Relaxed point defects in Ba2GeS4 (P21/m)

Each is one defect in a periodic cell, named by the atoms that it adds and removes. Nearby atoms may have rearranged, and its site needn't be the most stable one. Unless it was free, the lattice is the bulk crystal's, which may come from another functional.

P in place of one S atom (Ba16Ge8PS31, charge +1), relaxed in r2SCAN+rVV10:
56
Lattice="-3.9024 6.7898 -8.3326 -3.9024 -6.7898 -8.3326 -13.3954 0 0.2441" pbc="T T T"
S -8.542 0.097 -14.821
S -15.163 0.011 -14.682
Ge -7.132 -1.478 -14.322
Ge -13.894 -1.73 -14.244
Ba -10.535 -1.661 -12.783
S -11.507 1.725 -12.792
Ba -16.94 -1.88 -12.662
P -18.61 0.911 -12.639
S -6.386 -0.813 -12.192
Ba -8.109 1.907 -12.057
S -13.621 -1.748 -12.01
Ba -14.617 1.622 -11.988
Ge -11.222 1.697 -10.569
Ge -17.976 1.492 -10.478
S -16.765 3.325 -10.289
S -9.833 -3.348 -10.162
S -9.921 -0.03 -10.132
S -10.004 3.459 -10.055
S -16.583 -3.376 -9.944
S -16.569 -0.096 -9.871
S -6.266 -5.088 -9.422
S -12.951 -5.04 -9.362
S -6.314 1.683 -9.353
S -13.042 1.645 -9.327
Ba -5.608 5.013 -8.969
Ba -12.351 -1.713 -8.875
Ba -5.641 -1.705 -8.935
Ba -12.39 5.138 -8.888
Ba -8.868 -5.073 -7.563
Ba -8.847 1.647 -7.573
Ba -15.539 -5.037 -7.467
Ba -15.583 1.741 -7.46
S -8.267 -1.752 -7.092
S -8.16 5.086 -7.138
S -14.86 5.123 -7.008
S -14.919 -1.695 -6.941
S -4.626 -3.391 -6.446
S -11.294 0.035 -6.359
S -4.612 0.066 -6.436
S -11.243 3.317 -6.407
S -11.384 -3.452 -6.274
S -4.379 3.463 -6.045
Ge -3.35 -1.676 -5.947
Ge -10.084 -1.726 -5.825
S -7.541 1.682 -4.501
Ba -6.665 -1.677 -4.439
Ba -13.275 -1.489 -4.342
S -14.276 1.729 -4.308
S -3.008 -1.725 -3.729
Ba -3.995 1.463 -3.686
Ba -10.663 1.679 -3.672
S -9.782 -1.673 -3.612
Ge -7.231 1.718 -2.29
Ge -13.934 1.679 -2.091
S -6.029 -0.048 -1.749
S -12.675 -0.061 -1.598

P in place of one S atom (Ba16Ge8PS31, charge +3), loosely relaxed in r2SCAN+rVV10:
56
Lattice="-3.9024 6.7898 -8.3326 -3.9024 -6.7898 -8.3326 -13.3954 0 0.2441" pbc="T T T"
S -8.476 0.175 -14.777
S -15.262 -0.011 -14.602
Ge -7.159 -1.48 -14.363
Ge -13.908 -1.705 -14.208
Ba -16.962 -2.234 -12.843
Ba -10.565 -1.662 -12.753
S -11.438 1.715 -12.775
P -18.347 0.545 -12.258
S -6.464 -0.924 -12.099
S -13.663 -1.774 -11.982
Ba -14.499 1.729 -12.046
Ba -8.134 1.916 -12.038
S -16.926 -0.018 -10.693
Ge -11.212 1.685 -10.536
Ge -18.159 1.897 -10.328
S -9.799 -3.354 -10.161
S -9.899 -0.033 -10.101
S -16.704 3.439 -10.098
S -9.981 3.44 -10.029
S -16.587 -3.309 -9.937
S -6.277 -5.064 -9.433
S -12.905 -5.058 -9.337
S -13.066 1.62 -9.322
S -6.365 1.709 -9.205
Ba -5.726 -1.786 -8.895
Ba -12.309 -1.72 -8.876
Ba -12.348 5.153 -8.897
Ba -5.691 5.228 -8.925
Ba -8.93 -5.093 -7.558
Ba -15.469 -4.99 -7.495
Ba -8.882 1.613 -7.506
Ba -15.497 1.777 -7.342
S -8.287 -1.765 -7.069
S -8.185 5.181 -7.104
S -14.922 -1.585 -7.019
S -14.873 5.14 -7.021
S -4.562 -3.4 -6.453
S -4.594 0.077 -6.51
S -11.171 3.292 -6.465
S -11.424 -3.451 -6.28
S -11.317 0.037 -6.327
S -4.418 3.488 -6.08
Ge -3.328 -1.65 -5.986
Ge -10.111 -1.733 -5.816
S -7.496 1.656 -4.493
Ba -6.655 -1.689 -4.427
Ba -13.27 -1.481 -4.352
S -14.314 1.656 -4.299
S -2.959 -1.784 -3.764
Ba -4.036 1.455 -3.713
Ba -10.584 1.653 -3.657
S -9.789 -1.714 -3.602
Ge -7.191 1.708 -2.281
Ge -13.931 1.727 -2.077
S -5.994 -0.066 -1.739
S -12.657 0 -1.595

P in place of one S atom (Ba16Ge8PS31, atomic moments summing to 0.5 μB), relaxed in r2SCAN+rVV10:
56
Lattice="-3.9024 6.7898 -8.3326 -3.9024 -6.7898 -8.3326 -13.3954 0 0.2441" pbc="T T T"
S -8.515 0.037 -14.763
S -15.196 0.025 -14.654
Ge -7.222 -1.669 -14.265
Ge -13.928 -1.705 -14.167
Ba -10.488 -1.693 -12.766
S -11.492 1.693 -12.814
P -18.165 1.7 -12.745
Ba -17.141 -1.787 -12.65
S -6.883 -1.638 -12.057
Ba -7.959 1.696 -12.082
S -13.633 -1.716 -11.952
Ba -14.647 1.699 -11.989
Ge -11.198 1.693 -10.601
Ge -17.911 1.697 -10.484
S -9.9 -3.357 -10.107
S -9.933 -0.039 -10.101
S -9.939 3.43 -10.1
S -16.606 -3.361 -9.976
S -16.627 -0.047 -10.005
S -16.629 3.441 -9.994
S -6.282 -5.102 -9.451
S -6.303 1.691 -9.394
S -12.978 -5.102 -9.342
S -13.014 1.686 -9.338
Ba -5.644 -1.679 -8.969
Ba -5.645 5.079 -8.968
Ba -12.362 -1.699 -8.862
Ba -12.362 5.096 -8.862
Ba -8.851 -5.095 -7.56
Ba -8.85 1.697 -7.572
Ba -15.588 -5.094 -7.479
Ba -15.579 1.695 -7.472
S -8.202 -1.685 -7.09
S -8.205 5.1 -7.089
S -14.9 -1.713 -6.953
S -14.9 5.122 -6.952
S -4.609 -3.431 -6.432
S -4.572 0.027 -6.398
S -4.568 3.369 -6.401
S -11.288 -3.419 -6.326
S -11.285 0.048 -6.336
S -11.281 3.347 -6.337
Ge -3.32 -1.722 -5.933
Ge -10.024 -1.686 -5.838
S -7.561 1.693 -4.481
Ba -6.585 -1.705 -4.434
S -14.262 1.693 -4.359
Ba -13.234 -1.615 -4.315
Ba -3.997 1.699 -3.761
S -2.976 -1.758 -3.727
Ba -10.701 1.698 -3.661
S -9.729 -1.675 -3.621
Ge -7.255 1.694 -2.268
Ge -13.962 1.694 -2.142
S -5.992 -0.041 -1.776
S -12.698 -0.036 -1.646

P in place of one S atom (Ba16Ge8PS31, charge +2, atomic moments summing to 0.5 μB), relaxed in r2SCAN+rVV10:
56
Lattice="-3.9024 6.7898 -8.3326 -3.9024 -6.7898 -8.3326 -13.3954 0 0.2441" pbc="T T T"
S -8.527 0.12 -14.802
S -15.216 0.011 -14.628
Ge -7.147 -1.488 -14.384
Ge -13.904 -1.714 -14.218
Ba -10.552 -1.667 -12.775
S -11.479 1.728 -12.78
Ba -16.92 -2.026 -12.683
P -18.634 0.868 -12.581
S -6.38 -0.786 -12.193
Ba -8.184 1.97 -12.054
S -13.633 -1.755 -11.988
Ba -14.559 1.661 -11.978
Ge -11.211 1.694 -10.551
Ge -17.983 1.551 -10.401
S -16.766 3.356 -10.264
S -9.813 -3.352 -10.166
S -9.901 -0.031 -10.128
S -16.594 -0.098 -9.998
S -9.996 3.462 -10.035
S -16.593 -3.383 -9.938
S -6.278 -5.103 -9.428
S -12.927 -5.047 -9.352
S -6.352 1.701 -9.368
S -13.024 1.64 -9.305
Ba -5.662 5.075 -8.983
Ba -12.318 -1.721 -8.87
Ba -5.667 -1.734 -8.92
Ba -12.365 5.139 -8.885
Ba -8.898 -5.083 -7.554
Ba -15.518 -5.029 -7.52
Ba -8.849 1.636 -7.547
Ba -15.559 1.716 -7.459
S -8.275 -1.765 -7.084
S -8.181 5.139 -7.121
S -14.92 -1.658 -6.981
S -14.836 5.143 -6.995
S -4.604 -3.401 -6.469
S -4.621 0.067 -6.465
S -11.29 0.036 -6.351
S -11.214 3.309 -6.41
S -11.399 -3.455 -6.261
S -4.384 3.461 -6.074
Ge -3.349 -1.669 -5.983
Ge -10.091 -1.733 -5.816
S -7.52 1.675 -4.501
Ba -6.676 -1.669 -4.437
Ba -13.272 -1.474 -4.362
S -14.285 1.721 -4.309
S -2.996 -1.752 -3.765
Ba -4.008 1.455 -3.701
Ba -10.625 1.649 -3.664
S -9.78 -1.686 -3.603
Ge -7.212 1.716 -2.289
Ge -13.944 1.669 -2.09
S -6.016 -0.054 -1.746
S -12.672 -0.063 -1.605
